Relaxed point defects in BaTiO3 (P63/mmc)

Each is one defect in a periodic cell, named by the atoms that it adds and removes. Nearby atoms may have rearranged, and its site needn't be the most stable one. Unless it was free, the lattice is the bulk crystal's, which may come from another functional.

One Ba vacancy (Ba17O54Ti18, charge -2), loosely relaxed in r2SCAN:
89
Lattice="8.5902 4.9595 0 0 9.9191 0 0 0 13.9542" pbc="T T T"
Ti 5.669 9.97 0.02
Ti 8.585 14.853 0.049
Ti 2.904 5.007 0.051
O 2.915 3.325 1.109
O 7.146 5.732 1.099
O 1.48 5.829 1.103
O 4.264 5.769 1.112
O 0.003 8.3 1.117
O 5.673 8.283 1.102
O 1.445 10.691 1.103
O 4.323 10.733 1.104
O 7.116 10.79 1.101
Ba 5.726 3.317 1.386
Ba 2.861 8.277 1.385
Ti 2.695 1.763 2.126
Ti 5.893 6.735 2.12
Ti 8.579 11.397 2.113
Ba 0.001 0.017 3.463
O 1.578 2.39 3.465
O 4.138 2.391 3.498
Ba 2.835 4.94 3.467
O 0.003 5.138 3.466
O 5.74 5.125 3.512
O 1.291 7.346 3.51
O 4.461 7.35 3.489
O 7.017 7.352 3.46
Ba 5.757 9.902 3.453
O 2.856 10.085 3.506
O 7.316 12.299 3.491
Ti 5.669 6.541 4.8
Ti 0.022 6.671 4.806
Ti 2.934 11.509 4.804
Ba 0.007 3.289 5.588
Ba 2.872 8.249 5.648
Ba 5.735 13.204 5.646
O 2.862 3.324 5.84
O 1.443 5.769 5.847
O 4.296 5.787 5.841
O 7.175 5.776 5.847
O 5.73 8.291 5.843
O 1.412 10.729 5.841
O 7.136 10.724 5.841
O 8.585 13.225 5.849
O 4.295 10.738 5.85
Ti 0.008 0.044 6.979
Ti 2.813 4.89 6.984
Ti 5.802 9.851 6.964
O 0.004 1.62 8.085
O 1.468 4.149 8.087
O 4.286 4.137 8.094
O 2.867 6.6 8.099
O 1.421 9.088 8.096
O 4.301 9.089 8.101
O 7.134 9.106 8.084
O 5.725 11.566 8.099
O 7.167 14.052 8.104
Ba 0.006 6.596 8.315
Ba 5.732 6.587 8.319
Ba 2.864 11.552 8.319
Ti 2.876 8.243 9.11
Ti 5.736 13.185 9.112
Ti 8.588 8.233 9.255
O 1.291 2.554 10.439
O 7.295 7.51 10.43
O 7.01 12.477 10.448
O 0 4.777 10.456
O 5.729 4.784 10.482
Ba 2.869 4.956 10.485
O 1.577 7.515 10.461
O 4.146 7.521 10.455
O 2.861 9.74 10.469
Ba 0.002 9.91 10.477
Ba 5.724 9.915 10.471
O 4.441 12.481 10.456
Ti 5.718 3.338 11.817
Ti 2.846 8.276 11.817
Ti 0.001 3.32 11.996
Ba 2.841 1.668 12.626
Ba 5.745 6.632 12.629
Ba 8.585 11.555 12.632
O -0.001 1.604 12.769
O 1.464 4.145 12.776
O 4.296 4.137 12.821
O 2.881 6.59 12.811
O 1.416 9.08 12.817
O 4.298 9.102 12.809
O 7.122 9.106 12.774
O 5.713 11.545 12.804
O 7.176 14.034 12.814
